Relaxed point defects in TeSe3O (P1)

Each is one defect in a periodic cell, named by the atoms that it adds and removes. Nearby atoms may have rearranged, and its site needn't be the most stable one. Unless it was free, the lattice is the bulk crystal's, which may come from another functional.

Zr in place of one Te atom (O10Se30Te9Zr, charge +1, atomic moments summing to 0.7 μB), loosely relaxed in r2SCAN+rVV10:
50
Lattice="9.1605 -6.2425 -0.076 5.6038 2.0415 -9.6879 6.6938 4.06 9.563" pbc="T T T"
Se 12.284 -2.404 -9.304
Se 8.95 1.363 -7.401
Se 4.619 1.319 -7.321
Se 14.478 -1.458 -6.562
Se 10.234 -1.385 -6.328
Se 15.145 -3.692 -6.019
Se 11.057 -3.583 -5.979
Se 13.111 -1.015 -4.656
Se 8.789 -0.814 -4.544
Se 14.568 -0.253 -2.987
Se 10.18 0.136 -2.891
Se 5.996 -0.019 -2.837
Te 9.607 3.534 -1.756
O 11.5 3.995 -1.593
Te 14.786 -2.706 -1.503
Te 6.191 -2.41 -1.524
Te 14.116 3.569 -1.513
Te 10.507 -2.672 -1.447
O 16.653 -2.397 -1.2
O 12.361 -2.318 -1.165
O 8.026 -2.17 -1.21
Zr 11.819 5.672 -0.469
O 18.831 -1.299 -0.342
Te 12.934 -0.185 -0.3
Te 8.678 -0.072 -0.261
Te 17.192 -0.061 -0.27
O 14.494 -1.391 -0.072
Te 4.253 -0.018 -0.131
O 10.177 -1.339 -0.019
O 13.495 4.63 -0.032
O 5.758 -1.332 0.054
Se 10.444 -4.545 0.284
Se 14.544 1.721 0.413
Se 10.171 1.91 0.373
Se 5.853 1.821 0.649
Se 11.989 -0.662 2.148
Se 16.425 -0.785 2.165
Se 7.79 -0.685 2.252
Se 13.05 -3.46 3.087
Se 12.507 2.707 3.286
Se 8.333 2.684 3.476
Se 13.338 0.493 3.635
Se 4.643 0.603 3.727
Se 9.073 0.454 3.81
Se 11.508 -2.937 4.81
Se 6.655 3.258 5.035
Se 11.155 3.218 5.137
Se 12.94 -2.246 6.561
Se 7.816 4.173 6.917
O 10.304 2.004 8.353

C in place of one O atom (CO9Se30Te10, charge -2), loosely relaxed in r2SCAN+rVV10:
50
Lattice="9.1605 -6.2425 -0.076 5.6038 2.0415 -9.6879 6.6938 4.06 9.563" pbc="T T T"
Se 12.029 -2.141 -9.019
Se 4.8 1.446 -7.232
Se 9.252 1.251 -6.588
Se 14.51 -1.353 -6.315
Se 10.327 -1.211 -6.309
Se 15.301 -3.567 -5.892
Se 10.765 -3.608 -5.665
Se 13.08 -0.724 -4.534
Se 8.965 -0.456 -4.42
Te 8.712 -3.28 -3.374
Se 5.896 -0.134 -2.943
Se 10.45 0.49 -2.916
Se 14.475 -0.035 -2.764
O 12.09 -3.306 -2.494
C 11.254 -2.678 -1.999
Te 5.892 -2.476 -1.572
O 7.856 -2.451 -1.646
Te 14.069 3.576 -1.583
O 11.656 3.808 -1.639
Te 9.821 3.633 -1.538
Te 14.751 -2.599 -1.394
O 16.488 -2.148 -0.869
Te 9.014 -0.238 -0.222
Te 17.287 -0.05 -0.161
O 5.838 -1.256 -0.09
O 18.818 -1.326 -0.082
Te 12.595 0.006 -0.054
Te 9.29 -6.09 -0.033
O 13.788 -1.643 -0.005
O 13.681 4.699 -0.018
Te 4.159 0.021 0.065
Se 14.412 1.66 0.504
Se 10.226 1.867 0.545
Se 10.902 -4.403 0.646
Se 5.691 1.893 0.69
Se 7.65 -0.624 2.092
Se 16.345 -0.769 2.248
Se 11.809 -0.755 2.27
Se 13.072 -3.381 3.336
Se 12.806 2.593 3.261
Se 8.33 2.681 3.276
Se 8.877 0.423 3.767
Se 13.333 0.404 3.941
Se 4.893 0.86 4.243
Se 11.188 3.237 4.902
Se 11.537 -2.771 5.095
Se 6.918 3.308 5.078
Se 8.467 3.895 6.745
Se 13.071 -2.125 6.771
O 10.304 1.745 8.457

C in place of one O atom (CO9Se30Te10), loosely relaxed in r2SCAN+rVV10:
50
Lattice="9.1605 -6.2425 -0.076 5.6038 2.0415 -9.6879 6.6938 4.06 9.563" pbc="T T T"
Se 11.911 -2.354 -9.173
Se 9.128 1.351 -7.494
Se 4.981 1.442 -7.129
Se 10.242 -1.411 -6.434
Se 14.513 -1.342 -6.437
Se 10.828 -3.679 -6.024
Se 15.483 -3.462 -5.904
Se 8.673 -0.896 -4.749
Se 13.046 -0.842 -4.655
Se 5.854 -0.227 -2.997
Se 10.047 -0.169 -2.982
Se 14.557 -0.117 -2.99
Te 9.866 3.513 -1.796
Te 6.063 -2.668 -1.688
O 7.915 -2.584 -1.657
Te 10.303 -2.63 -1.655
Te 15.147 -2.63 -1.674
Te 14.077 3.573 -1.557
O 12.138 -2.245 -1.297
O 11.63 3.91 -1.245
Te 12.797 -0.362 -0.505
Te 4.353 -0.116 -0.289
Te 8.478 -0.11 -0.271
Te 16.782 0.144 -0.268
O 14.409 -1.462 -0.174
O 5.871 -1.389 -0.165
O 9.851 -1.54 -0.098
Te 12.285 6.091 -0.143
C 18.255 -1.584 -0.045
O 13.763 4.784 -0.045
Se 10.181 1.631 0.233
Se 6.052 1.806 0.388
Se 14.147 1.797 0.438
Se 10.706 -4.376 0.46
O 9.532 4.379 1.095
Se 11.77 -0.848 1.976
Se 7.658 -0.694 2.2
Se 15.975 -0.616 2.16
Se 12.414 2.586 3.117
Se 13.183 -3.482 3.185
Se 8.138 2.754 3.302
Se 12.978 0.32 3.575
Se 8.976 0.565 3.63
Se 4.798 0.561 3.681
Se 10.975 3.215 4.921
Se 11.684 -2.931 4.952
Se 6.704 3.307 5.102
Se 13.081 -2.244 6.715
Se 8.184 4.067 6.772
O 10.324 1.857 8.419

C in place of one O atom (CO9Se30Te10, charge +2), loosely relaxed in r2SCAN+rVV10:
50
Lattice="9.1605 -6.2425 -0.076 5.6038 2.0415 -9.6879 6.6938 4.06 9.563" pbc="T T T"
Se 12.104 -2.203 -9.319
Se 9.12 1.252 -7.365
Se 4.786 1.424 -7.399
Se 14.737 -1.451 -6.49
Se 10.542 -1.53 -6.43
Se 6.203 2.563 -5.96
Se 11.07 -3.771 -5.95
Se 13.226 -0.932 -4.751
Se 9.239 -0.852 -4.536
Se 5.611 -0.033 -3.022
Se 14.53 -0.111 -2.945
Se 10.704 -1.221 -2.812
O 7.729 -2.007 -1.903
Te 5.77 -2.431 -1.839
Te 9.295 -3.188 -1.584
Te 14.715 -2.489 -1.633
Te 9.903 3.619 -1.635
O 11.75 3.766 -1.364
O 16.53 -2.336 -1.286
Te 17.302 -0.106 -0.319
Te 8.363 0.168 -0.268
O 18.767 -1.442 -0.166
O 5.776 -1.322 -0.225
O 13.894 4.655 -0.185
C 9.784 -1.56 -0.142
Te 4.229 -0.011 -0.108
O 14.145 -1.515 -0.025
Te 12.968 0.092 0.129
Se 10.836 -4.516 0.413
O 10.785 -1.584 0.518
Se 10.086 1.779 0.514
Se 14.646 1.839 0.486
Se 5.685 1.884 0.571
Se 7.596 -0.771 2.112
Se 16.37 -0.794 2.104
Se 12.393 -0.535 2.625
Se 8.22 2.636 3.137
Se 13.152 -3.518 3.197
Se 12.741 2.931 3.188
Se 8.99 0.41 3.509
Se 4.739 0.54 3.78
Se 13.714 0.868 3.883
Se 10.987 3.305 4.754
Se 6.783 3.176 4.942
Se 11.714 -2.908 5.002
Se 8.334 3.823 6.598
Se 13.249 -2.244 6.679
Te 8.508 1.443 7.931
O 10.378 1.698 8.132
Te 6.811 3.913 9.425

C in place of one O atom (CO9Se30Te10, charge -1, atomic moments summing to 0.7 μB), loosely relaxed in r2SCAN+rVV10:
50
Lattice="9.1605 -6.2425 -0.076 5.6038 2.0415 -9.6879 6.6938 4.06 9.563" pbc="T T T"
Se 11.904 -2.207 -8.872
Se 9.146 1.48 -7.387
Se 4.684 1.616 -7.148
Se 9.987 -1.123 -6.541
Se 14.571 -1.25 -6.343
Se 15.282 -3.484 -5.82
Se 10.499 -3.369 -5.53
Se 8.415 -0.352 -4.924
Se 13.156 -0.726 -4.531
Se 9.846 -0.842 -3.108
Te 8.856 -3.222 -3.027
Se 14.633 0.001 -2.85
Se 5.914 -0.261 -2.846
O 12.347 -3.596 -2.387
C 11.613 -2.9 -1.826
Te 14.893 -2.511 -1.572
Te 9.939 3.75 -1.553
Te 5.86 -2.704 -1.361
Te 14.077 3.658 -1.438
O 11.795 3.862 -1.4
O 7.827 -2.703 -1.314
O 16.668 -2.193 -1.116
Te 4.392 0.041 -0.154
Te 12.727 0.023 -0.175
O 14.045 -1.556 -0.096
O 18.834 -1.319 -0.078
Te 9.016 -0.339 -0.099
Te 9.262 -6.033 0.046
O 5.863 -1.3 0.013
Te 17.19 -0.127 -0.02
O 13.769 4.838 0.102
Se 10.294 1.778 0.383
Se 10.727 -4.214 0.636
Se 14.395 1.705 0.625
Se 5.902 1.921 0.552
Se 11.875 -0.69 2.238
Se 7.83 -0.591 2.278
Se 16.02 -0.792 2.702
Se 13.303 -3.405 3.233
Se 12.315 2.816 3.168
Se 8.263 2.835 3.34
Se 4.924 0.65 3.748
Se 13.112 0.623 3.697
Se 9.078 0.613 3.807
Se 11.874 -2.801 5.045
Se 10.979 3.349 5.065
Se 6.835 3.21 5.206
Se 13.325 -2.079 6.733
Se 8.335 3.928 6.851
O 10.344 1.89 8.613

C in place of one O atom (CO9Se30Te10, charge +1, atomic moments summing to 0.6 μB), loosely relaxed in r2SCAN+rVV10:
50
Lattice="9.1605 -6.2425 -0.076 5.6038 2.0415 -9.6879 6.6938 4.06 9.563" pbc="T T T"
Se 12.076 -2.246 -9.26
Se 9.09 1.298 -7.386
Se 4.756 1.393 -7.365
Se 14.532 -1.451 -6.366
Se 10.44 -1.437 -6.332
Se 11.055 -3.667 -5.86
Se 6.107 2.579 -5.894
Se 13.069 -0.876 -4.583
Se 8.986 -0.675 -4.587
Se 5.647 -0.08 -3.026
Se 14.548 -0.124 -2.883
Se 10.361 0.122 -2.906
O 7.817 -2.043 -1.875
Te 5.872 -2.489 -1.814
Te 14.151 3.423 -1.716
Te 9.422 -3.31 -1.595
Te 14.719 -2.536 -1.612
Te 9.915 3.562 -1.573
O 16.544 -2.386 -1.325
O 11.765 3.768 -1.303
Te 8.505 0.027 -0.501
C 9.961 -1.652 -0.326
O 5.789 -1.381 -0.21
Te 17.303 -0.122 -0.24
O 13.927 4.622 -0.153
Te 12.418 5.89 -0.23
O 18.758 -1.473 -0.117
Te 4.256 -0.036 -0.146
O 14.168 -1.555 0.004
Te 13.001 0.065 0.077
Se 10.874 -4.564 0.414
O 10.942 -1.625 0.376
Se 10.098 1.728 0.48
Se 5.735 1.842 0.534
Se 14.676 1.811 0.516
Se 7.599 -0.806 1.949
Se 16.421 -0.782 2.209
Se 12.362 -0.572 2.572
Se 8.27 2.553 3.128
Se 13.188 -3.479 3.193
Se 12.648 2.872 3.152
Se 8.949 0.299 3.459
Se 4.779 0.557 3.718
Se 13.646 0.831 3.882
Se 10.955 3.27 4.776
Se 6.825 3.137 4.933
Se 11.76 -2.918 5.017
Se 8.337 3.761 6.631
Se 13.276 -2.252 6.697
O 10.415 1.61 8.055

N in place of one Se atom (NO10Se29Te10, charge -1), loosely relaxed in r2SCAN+rVV10:
50
Lattice="9.1605 -6.2425 -0.076 5.6038 2.0415 -9.6879 6.6938 4.06 9.563" pbc="T T T"
Se 12.002 -2.317 -9.157
Se 4.724 1.329 -7.402
Se 9.048 1.334 -7.41
Se 14.479 -1.5 -6.405
Se 10.213 -1.445 -6.344
Se 10.935 -3.665 -5.936
Se 6.046 2.518 -5.921
Se 8.734 -0.869 -4.583
Se 13.03 -0.892 -4.624
Se 5.836 -0.108 -2.91
Se 10.224 -0.09 -2.91
Se 14.436 -0.082 -2.927
Te 10.456 -2.562 -1.593
Te 14.657 -2.481 -1.578
Te 9.805 3.604 -1.587
Te 6.115 -2.562 -1.546
O 12.292 -2.39 -1.365
O 11.649 3.864 -1.356
O 7.954 -2.27 -1.304
O 16.527 -2.249 -1.318
Te 17.129 -0.153 -0.303
O 18.677 -1.402 -0.156
Te 8.575 -0.121 -0.224
Te 4.281 -0.049 -0.176
O 10.099 -1.379 -0.058
O 13.793 4.794 -0.132
O 5.778 -1.351 -0.028
O 14.388 -1.416 0.029
Te 12.836 -0.117 0.262
Se 10.647 -4.389 0.495
Se 5.813 1.809 0.517
Se 10.053 1.808 0.528
Se 14.512 1.828 0.456
N 12.35 -0.512 2.094
Se 7.75 -0.783 2.224
Se 16.282 -0.789 2.156
Se 13.048 -3.381 3.168
Se 8.311 2.626 3.209
Se 12.705 2.541 3.255
Se 13.208 0.258 3.515
Se 9.156 0.434 3.615
Se 4.701 0.664 3.666
Se 11.12 3.162 4.942
Se 11.589 -2.891 4.963
Se 6.845 3.186 4.986
Se 13.123 -2.229 6.643
Se 8.275 3.967 6.673
Te 8.522 1.507 8.064
O 10.363 1.796 8.273
Te 6.667 4.021 9.421

N in place of one Se atom (NO10Se29Te10, charge +1), loosely relaxed in r2SCAN+rVV10:
50
Lattice="9.1605 -6.2425 -0.076 5.6038 2.0415 -9.6879 6.6938 4.06 9.563" pbc="T T T"
Se 11.987 -2.326 -9.092
Se 9.043 1.36 -7.408
Se 4.814 1.298 -7.318
Se 14.501 -1.518 -6.36
Se 10.301 -1.447 -6.391
Se 10.906 -3.692 -5.898
Se 6.093 2.518 -5.82
Se 8.791 -0.959 -4.628
Se 12.995 -0.903 -4.624
Se 5.972 -0.277 -3.114
Se 10.173 -0.117 -2.926
Se 14.394 -0.054 -2.921
Te 14.625 -2.47 -1.6
Te 6.159 -2.591 -1.48
Te 10.408 -2.53 -1.51
Te 9.785 3.627 -1.45
O 16.474 -2.202 -1.303
O 7.991 -2.275 -1.183
O 12.251 -2.231 -1.21
O 11.617 3.923 -1.216
Te 17.087 -0.11 -0.312
Te 4.261 -0.01 -0.17
O 5.783 -1.297 -0.06
Te 8.537 -0.087 -0.14
Te 12.775 -0.101 -0.065
O 13.834 4.803 -0.143
O 18.574 -1.398 -0.025
O 10.098 -1.302 -0.005
O 14.335 -1.325 -0.032
Se 14.456 1.812 0.354
Se 10.713 -4.385 0.54
Se 5.79 1.849 0.51
Se 10.027 1.823 0.627
N 12.466 -0.62 1.868
Se 7.709 -0.794 2.286
Se 16.151 -0.733 2.251
Se 12.98 2.581 2.827
Se 13.266 0.188 3.17
Se 12.999 -3.425 3.261
Se 8.192 2.685 3.287
Se 9.014 0.494 3.7
Se 4.692 0.641 3.69
Se 11.598 2.56 4.786
Se 11.56 -2.896 5.049
Se 6.727 3.235 5.06
Se 8.224 4.025 6.688
Se 13.048 -2.184 6.775
Te 8.521 1.601 7.972
O 10.366 1.811 8.131
Te 6.699 4.029 9.473

N in place of one Se atom (NO10Se29Te10, atomic moments summing to 0.7 μB), loosely relaxed in r2SCAN+rVV10:
50
Lattice="9.1605 -6.2425 -0.076 5.6038 2.0415 -9.6879 6.6938 4.06 9.563" pbc="T T T"
Se 12.007 -2.318 -9.115
Se 4.754 1.339 -7.379
Se 9.039 1.329 -7.411
Se 10.24 -1.452 -6.367
Se 14.48 -1.492 -6.383
Se 10.973 -3.662 -5.918
Se 6.058 2.53 -5.89
Se 8.738 -0.898 -4.614
Se 13.01 -0.889 -4.62
Se 5.92 -0.165 -2.948
Se 10.181 -0.104 -2.92
Se 14.424 -0.068 -2.925
Te 10.442 -2.56 -1.575
Te 14.631 -2.468 -1.569
Te 6.14 -2.572 -1.495
Te 9.8 3.628 -1.547
O 12.282 -2.335 -1.349
O 16.487 -2.207 -1.25
O 11.641 3.899 -1.335
O 7.979 -2.273 -1.214
Te 17.11 -0.147 -0.262
Te 8.573 -0.125 -0.206
Te 4.278 -0.03 -0.155
O 18.653 -1.397 -0.107
O 10.123 -1.349 -0.053
O 13.81 4.806 -0.142
O 14.323 -1.357 0.018
O 5.786 -1.321 -0.021
Te 12.802 -0.063 0.071
Se 10.688 -4.377 0.517
Se 5.796 1.84 0.529
Se 14.462 1.823 0.468
Se 10.088 1.786 0.551
N 12.412 -0.603 1.952
Se 7.73 -0.793 2.223
Se 16.281 -0.788 2.209
Se 12.734 2.595 3.061
Se 13.056 -3.433 3.21
Se 8.295 2.615 3.208
Se 12.998 0.224 3.381
Se 9.12 0.419 3.637
Se 4.705 0.615 3.69
Se 11.276 3.02 4.904
Se 11.589 -2.911 4.991
Se 6.839 3.174 4.991
Se 8.311 3.954 6.647
Se 13.1 -2.222 6.685
Te 8.531 1.556 8.024
O 10.373 1.788 8.26
Te 6.689 4.045 9.442

Sn in place of one Te atom (O10Se30SnTe9, charge -2), relaxed in r2SCAN+rVV10:
50
Lattice="9.1605 -6.2425 -0.076 5.6038 2.0415 -9.6879 6.6938 4.06 9.563" pbc="T T T"
Se 11.952 -2.328 -9.098
Se 9.008 1.33 -7.419
Se 4.715 1.359 -7.387
Se 10.166 -1.482 -6.38
Se 14.506 -1.502 -6.365
Se 10.827 -3.728 -5.984
Se 6.021 2.502 -5.847
Se 13.005 -0.774 -4.656
Se 8.686 -0.907 -4.608
Se 14.413 0.187 -3.008
Se 5.901 -0.151 -2.878
Se 10.113 -0.079 -2.922
Sn 14.845 -2.759 -1.848
Te 14.138 3.509 -1.57
Te 10.404 -2.58 -1.52
Te 9.775 3.661 -1.499
Te 6.13 -2.657 -1.443
O 12.258 -2.247 -1.312
O 16.839 -2.219 -1.254
O 7.976 -2.313 -1.219
O 11.681 3.979 -1.121
Te 12.972 -0.265 -0.437
Te 17.077 -0.257 -0.357
O 14.503 -1.372 -0.23
Te 8.521 -0.091 -0.167
Te 4.319 -0.042 -0.169
O 18.77 -1.274 -0.099
O 13.866 4.834 -0.112
O 5.792 -1.37 0.011
O 10.086 -1.326 -0.042
Se 14.369 1.796 0.438
Se 10.726 -4.386 0.464
Se 5.831 1.794 0.533
Se 10.03 1.842 0.509
Se 12.002 -0.781 2.071
Se 16.161 -0.815 2.075
Se 7.813 -0.789 2.315
Se 12.545 2.614 3.214
Se 13.12 -3.539 3.25
Se 8.222 2.706 3.279
Se 13.29 0.391 3.616
Se 9.111 0.544 3.699
Se 4.718 0.483 3.754
Se 11.683 -2.922 5.043
Se 11.106 3.184 5.015
Se 6.749 3.281 5.057
Se 13.175 -2.135 6.698
Se 8.208 4.075 6.732
O 10.38 1.757 8.224
Te 6.656 3.939 9.374

Sn in place of one Te atom (O10Se30SnTe9), loosely relaxed in r2SCAN+rVV10:
50
Lattice="9.1605 -6.2425 -0.076 5.6038 2.0415 -9.6879 6.6938 4.06 9.563" pbc="T T T"
Se 12.02 -2.339 -9.235
Se 9.038 1.362 -7.391
Se 14.426 -1.484 -6.503
Se 10.188 -1.428 -6.36
Se 15.078 -3.732 -6.124
Se 10.916 -3.65 -5.978
Se 12.947 -0.926 -4.722
Se 8.689 -0.806 -4.616
Se 14.437 -0.23 -3.019
Se 5.981 -0.012 -2.873
Se 10.102 0.005 -2.91
Te 14.736 -2.709 -1.69
O 16.57 -2.474 -1.551
Te 6.17 -2.506 -1.548
Te 10.318 -2.539 -1.505
Te 14.346 3.266 -1.512
Te 9.847 3.682 -1.531
O 12.209 -2.17 -1.284
O 11.676 4.113 -1.172
O 8.005 -2.165 -1.074
Te 12.816 -0.298 -0.371
Te 17.095 -0.08 -0.308
O 14.405 -1.458 -0.182
Te 8.568 -0.016 -0.167
O 14.204 4.609 -0.154
O 18.545 -1.425 -0.103
Te 4.289 0.008 -0.111
O 5.716 -1.383 -0.001
O 10.114 -1.253 -0.021
Se 10.755 -4.315 0.433
Se 14.49 1.632 0.474
Se 10.125 1.88 0.512
Se 5.814 1.863 0.577
Se 11.313 5.406 1.977
Se 16.254 -0.784 2.137
Se 11.957 -0.729 2.151
Se 7.748 -0.664 2.309
Se 13.069 -3.484 3.24
Se 12.541 2.713 3.225
Se 8.182 2.733 3.544
Se 13.298 0.481 3.605
Se 9.04 0.532 3.817
Se 4.71 0.568 3.773
Se 11.582 -2.945 4.989
Se 11.175 3.278 5.048
Se 6.551 3.35 5.151
Se 13.031 -2.14 6.682
Se 7.83 4.397 6.897
O 10.558 1.45 7.889
Sn 6.945 3.787 9.37

Sn in place of one Te atom (O10Se30SnTe9, charge -1, atomic moments summing to 0.7 μB), loosely relaxed in r2SCAN+rVV10:
50
Lattice="9.1605 -6.2425 -0.076 5.6038 2.0415 -9.6879 6.6938 4.06 9.563" pbc="T T T"
Se 11.928 -2.298 -9.101
Se 4.641 1.324 -7.394
Se 8.993 1.372 -7.401
Se 14.496 -1.491 -6.443
Se 10.119 -1.429 -6.35
Se 10.893 -3.627 -5.907
Se 5.975 2.514 -5.906
Se 13.02 -0.886 -4.688
Se 8.617 -0.823 -4.611
Se 14.503 -0.153 -3.006
Se 5.88 -0.073 -2.873
Se 10.08 -0.043 -2.933
Te 14.715 -2.596 -1.655
Te 10.489 -2.694 -1.523
Te 6.094 -2.524 -1.482
O 12.312 -2.257 -1.528
Te 9.853 3.623 -1.525
O 16.558 -2.336 -1.363
O 11.687 3.999 -1.237
O 7.951 -2.217 -1.12
Te 8.576 -0.184 -0.352
Te 17.133 -0.146 -0.256
Te 12.879 -0.095 -0.246
O 10.15 -1.362 -0.096
O 14.378 -1.403 -0.124
O 18.635 -1.43 -0.078
Te 4.238 0.012 -0.129
O 13.998 4.715 -0.1
O 5.755 -1.315 0.018
Se 10.134 1.775 0.437
Se 10.897 -4.327 0.45
Se 14.422 1.749 0.507
Se 5.811 1.849 0.525
Se 7.717 -0.76 2.155
Se 12.033 -0.755 2.197
Se 16.282 -0.809 2.196
Se 12.474 2.713 3.201
Se 13.19 -3.548 3.267
Se 8.302 2.633 3.279
Se 9.022 0.408 3.671
Se 13.302 0.506 3.667
Se 4.763 0.477 3.761
Se 11.719 -2.948 5.021
Se 6.802 3.218 5.035
Se 11.073 3.236 5.031
Se 13.158 -2.15 6.728
Se 8.223 3.986 6.755
Te 8.61 1.495 8.106
O 10.474 1.68 8.139
Sn 6.705 3.917 9.401

Ru in place of one Te atom (O10RuSe30Te9, charge -2), loosely relaxed in r2SCAN+rVV10:
50
Lattice="9.1605 -6.2425 -0.076 5.6038 2.0415 -9.6879 6.6938 4.06 9.563" pbc="T T T"
Se 12.751 -2.743 -9.485
Se 8.879 1.364 -7.513
Se 14.455 -1.469 -6.437
Se 10.167 -1.296 -6.32
Se 15.087 -3.706 -6.011
Se 11.06 -3.468 -5.963
Se 12.98 -0.846 -4.658
Se 8.694 -0.744 -4.546
Se 14.486 -0.195 -2.969
Se 10.122 0.141 -2.879
Se 5.973 -0.05 -2.834
Te 14.72 -2.736 -1.633
Te 6.265 -2.661 -1.524
O 16.565 -2.461 -1.543
Te 9.82 3.582 -1.548
Te 10.502 -2.741 -1.427
O 8.078 -2.22 -1.307
O 12.341 -2.332 -1.22
O 11.6 4.121 -1.199
Te 4.232 -0.227 -0.274
Te 12.948 -0.203 -0.27
Te 17.235 -0.153 -0.267
Te 8.679 -0.097 -0.297
O 14.493 -1.445 -0.125
O 13.836 4.827 -0.08
O 5.753 -1.563 0.015
O 10.162 -1.369 -0.029
O 9.309 4.599 0.041
Se 10.559 -4.518 0.395
Se 14.403 1.769 0.446
Se 5.796 1.729 0.495
Se 10.229 1.772 0.451
Se 11.478 5.378 1.945
Se 7.769 -0.656 2.229
Se 12.044 -0.722 2.221
Se 16.392 -0.648 2.19
Se 13.091 -3.54 3.207
Se 12.527 2.801 3.203
Se 8.19 2.774 3.518
Se 4.638 0.467 3.669
Se 13.334 0.526 3.681
Se 9.013 0.546 3.772
Se 11.606 -2.997 4.983
Se 11.161 3.326 5.044
Se 6.556 3.342 5.151
Se 13.06 -2.226 6.693
Se 7.78 4.215 7.058
Te 8.439 1.611 8.134
O 10.327 1.834 8.204
Ru 6.589 3.991 9.334

Ru in place of one Te atom (O10RuSe30Te9, atomic moments summing to 1.6 μB), loosely relaxed in r2SCAN+rVV10:
50
Lattice="9.1605 -6.2425 -0.076 5.6038 2.0415 -9.6879 6.6938 4.06 9.563" pbc="T T T"
Se 12.476 -2.659 -9.518
Se 4.841 1.326 -7.64
Se 8.898 1.39 -7.53
Se 14.444 -1.482 -6.485
Se 10.252 -1.382 -6.421
Se 11.071 -3.583 -6.111
Se 15.059 -3.721 -5.991
Se 12.939 -0.89 -4.701
Se 8.834 -0.843 -4.605
Se 14.395 -0.211 -2.978
Se 6.066 -0.099 -2.879
Se 10.249 0 -2.91
Te 14.702 -2.714 -1.601
Te 6.265 -2.578 -1.599
Te 10.41 -2.62 -1.523
O 16.539 -2.343 -1.492
Te 9.889 3.598 -1.537
Te 14.093 3.649 -1.487
O 8.087 -2.244 -1.369
O 12.274 -2.329 -1.125
O 11.656 4.135 -1.137
Te 17.149 -0.213 -0.4
Te 12.85 -0.252 -0.303
Te 4.305 -0.189 -0.25
O 18.501 -1.59 -0.078
O 14.44 -1.422 -0.118
Te 8.666 -0.02 -0.142
O 13.861 4.879 -0.053
O 5.827 -1.478 -0.021
O 10.119 -1.358 -0.016
Se 14.399 1.758 0.401
Se 10.345 -4.419 0.466
Se 5.88 1.759 0.523
Se 10.23 1.821 0.533
Se 16.322 -0.698 2.084
Se 11.993 -0.774 2.195
Se 7.789 -0.65 2.33
Se 13.121 -3.578 3.207
Se 12.635 2.657 3.228
Se 13.344 0.423 3.649
Se 8.186 2.81 3.6
Se 4.648 0.435 3.708
Se 9.024 0.59 3.845
Se 11.625 -3.046 4.966
Se 11.246 3.248 5.033
Se 6.53 3.337 5.217
Se 13.058 -2.242 6.68
Se 7.735 4.313 7.07
O 10.365 1.892 8.286
Ru 15.774 -2.212 9.319

Ru in place of one Te atom (O10RuSe30Te9, charge +2), relaxed in r2SCAN+rVV10:
50
Lattice="9.1605 -6.2425 -0.076 5.6038 2.0415 -9.6879 6.6938 4.06 9.563" pbc="T T T"
Se 12.415 -2.633 -9.647
Se 9.017 1.345 -7.483
Se 10.386 -1.492 -6.701
Se 11.193 -3.775 -6.424
Se 14.95 -3.76 -6.062
Se 8.999 -1.13 -4.884
Se 12.53 -0.736 -4.477
Se 10.53 -0.177 -3.212
Se 14.212 -0.217 -2.991
Se 6.137 -0.013 -2.884
Te 6.299 -2.541 -1.677
O 8.136 -2.249 -1.635
Te 9.833 3.66 -1.58
Te 14.557 -2.661 -1.526
O 16.395 -2.165 -1.529
Te 10.333 -2.551 -1.427
Te 14.064 3.699 -1.329
O 11.587 4.173 -1.16
O 12.201 -2.306 -0.965
Te 16.997 -0.203 -0.561
Ru 21.223 -0.15 -0.312
O 18.403 -1.516 -0.162
Te 4.381 -0.222 -0.212
Te 12.741 -0.199 -0.177
O 14.355 -1.359 -0.059
O 5.939 -1.457 -0.05
O 10.033 -1.23 -0.036
Te 8.512 0.135 0.06
O 13.746 4.89 0.104
Se 14.331 1.77 0.49
Se 10.3 -4.487 0.562
Se 5.983 1.808 0.585
Se 10.169 1.906 0.575
Se 16.26 -0.808 1.939
Se 11.359 5.367 1.894
Se 11.963 -0.803 2.285
Se 7.878 -0.668 2.529
Se 9.38 -3.664 2.654
Se 13.247 -3.582 3.208
Se 12.688 2.676 3.276
Se 4.749 0.443 3.726
Se 13.354 0.434 3.663
Se 8.185 2.829 3.733
Se 9.121 0.642 3.951
Se 11.627 -3.106 4.863
Se 11.291 3.393 5.04
Se 6.558 3.355 5.35
Se 12.949 -2.231 6.627
Se 7.724 4.351 7.223
O 10.36 1.94 8.533

Ru in place of one Te atom (O10RuSe30Te9, charge -1, atomic moments summing to 0.8 μB), loosely relaxed in r2SCAN+rVV10:
50
Lattice="9.1605 -6.2425 -0.076 5.6038 2.0415 -9.6879 6.6938 4.06 9.563" pbc="T T T"
Se 12.581 -2.672 -9.491
Se 8.878 1.37 -7.482
Se 14.467 -1.456 -6.491
Se 10.197 -1.333 -6.357
Se 15.015 -3.711 -5.985
Se 11.084 -3.514 -6.029
Se 12.99 -0.866 -4.704
Se 8.776 -0.797 -4.543
Se 14.466 -0.211 -2.991
Se 6.001 -0.082 -2.851
Se 10.191 0.083 -2.866
Te 14.722 -2.745 -1.625
Te 6.235 -2.562 -1.55
O 16.563 -2.458 -1.545
Te 9.854 3.57 -1.548
Te 14.055 3.641 -1.528
Te 10.463 -2.703 -1.421
O 8.053 -2.206 -1.293
O 12.315 -2.322 -1.156
O 11.63 4.111 -1.177
Te 12.913 -0.235 -0.322
Te 17.218 -0.176 -0.343
Te 4.21 -0.189 -0.222
Te 8.677 -0.055 -0.24
O 14.489 -1.426 -0.146
O 13.858 4.845 -0.066
O 5.748 -1.498 0.018
O 10.138 -1.358 0.001
O 9.321 4.611 0.013
Se 10.518 -4.48 0.44
Se 14.406 1.766 0.395
Se 5.806 1.753 0.52
Se 10.242 1.797 0.489
Se 11.543 5.371 1.887
Se 16.376 -0.656 2.135
Se 12.021 -0.769 2.172
Se 7.784 -0.646 2.266
Se 13.126 -3.559 3.208
Se 12.629 2.677 3.247
Se 13.345 0.431 3.648
Se 8.199 2.789 3.559
Se 4.665 0.456 3.688
Se 9.033 0.568 3.797
Se 11.631 -3.028 4.966
Se 11.21 3.272 5.027
Se 6.558 3.341 5.187
Se 13.066 -2.247 6.683
Se 7.79 4.259 7.059
O 10.331 1.882 8.223
Ru 6.61 3.981 9.387
